Relaxed structures from a DFT study of these cases:
- bulk wurtzite Al0.75Sc0.25N; ordered alloy with zigzag chains of the rarer cation, stress-free
- bulk fluorite-type NiSi2; stress-free
- a shorted capacitor of wurtzite Al0.75Sc0.25N (0001) between Si-ended NiSi2(111) electrodes; 8 cation planes thick, ordered alloy with zigzag chains of the rarer cation, fluorite-type NiSi2 strained to fit the film, abrupt single-domain model

They can include metastable forms, forms that only their symmetry keeps from distorting, and reference structures, such as a clean host or a free molecule. Many lattices were held, and may come from another functional. Learned potentials proposed many of the starting structures, and made any amorphous part.

A periodic stack of film and electrode (24 Al, 32 N, 9 Ni, 8 Sc and 18 Si atoms), relaxed in r2SCAN+rVV10 with its third lattice vector free:
91
Lattice="6.4267 0 0 -3.2458 5.5843 0 -1.9552 0.0205 30.2912" pbc="T T T"
Al 1.655 2.808 0.009
Al -0.111 5.504 0.005
N -1.616 2.785 1.818
N 1.631 2.994 1.869
N 0.141 5.462 1.855
N -3.347 5.559 2.087
Sc 1.678 0.971 2.304
Al 4.783 0.939 2.51
Al 0.018 3.715 2.475
Al 3.212 3.731 2.495
N 4.695 1.017 4.367
N 3.223 3.596 4.362
N -0.021 3.711 4.377
N 1.702 0.985 4.512
Sc -3.272 5.576 4.897
Al -1.625 2.791 4.972
Al 1.611 2.809 4.956
Al -0.014 5.577 4.963
N 1.603 2.933 6.84
N 0.096 5.516 6.844
N -1.601 2.801 6.877
N -3.31 5.545 7.038
Sc 1.669 0.968 7.425
Al 0.007 3.734 7.441
Al 4.808 0.946 7.457
Al 3.205 3.706 7.457
N 4.705 1.005 9.338
N 3.202 3.583 9.338
N -0.019 3.721 9.358
N 1.69 0.978 9.561
Al -1.627 2.787 9.94
Sc -3.296 5.548 9.913
Al 1.595 2.825 9.959
Al 0.005 5.57 9.957
N 1.595 2.947 11.836
N 0.116 5.515 11.834
N -1.601 2.801 11.865
N -3.313 5.529 12.041
Sc 1.674 0.967 12.358
Al 0.006 3.744 12.448
Al 4.816 0.945 12.459
Al 3.2 3.693 12.464
N 4.738 1.006 14.341
N 3.195 3.567 14.351
N -0.022 3.747 14.38
N 1.716 0.991 14.455
Al -1.623 2.784 14.922
Sc -3.236 5.551 14.871
Al 3.25 0.041 14.956
Al 1.581 2.792 14.959
N -1.601 2.777 16.849
N 3.358 0.026 16.856
N 1.513 2.866 16.857
N -3.24 5.444 16.973
Al -1.502 0.924 17.415
Al 3.167 3.618 17.408
Al -0.047 3.797 17.36
Sc 1.643 0.927 17.686
Si 2.766 2.833 19.846
Si -0.541 4.574 19.837
Si -0.601 0.989 19.86
Ni 1.628 0.937 20.561
Ni 1.603 4.653 20.715
Ni -1.594 2.811 20.853
Si 3.755 0.921 21.383
Si 0.574 2.777 21.403
Si -2.679 4.693 21.397
Si 1.637 0.959 22.921
Si 1.606 4.665 22.995
Si -1.595 2.836 23.069
Ni 3.782 0.946 23.73
Ni 0.56 2.782 23.779
Ni -2.68 4.728 23.766
Si 2.717 2.822 24.541
Si -0.518 4.676 24.558
Si -0.515 0.955 24.697
Si 3.827 0.984 26.152
Si 0.536 2.789 26.202
Si -2.674 4.764 26.201
Ni 2.733 2.849 26.751
Ni -0.502 4.701 26.778
Ni -0.519 0.977 27.096
Si 1.911 1.014 27.815
Si -1.702 3.076 27.862
Si 1.518 4.397 27.858
N 2.495 1.045 29.504
N -1.961 3.593 29.611
N 1.256 3.784 29.573
Al 2.765 2.819 30.192
Sc 4.332 0.17 30.263
N -0.314 0.994 30.287
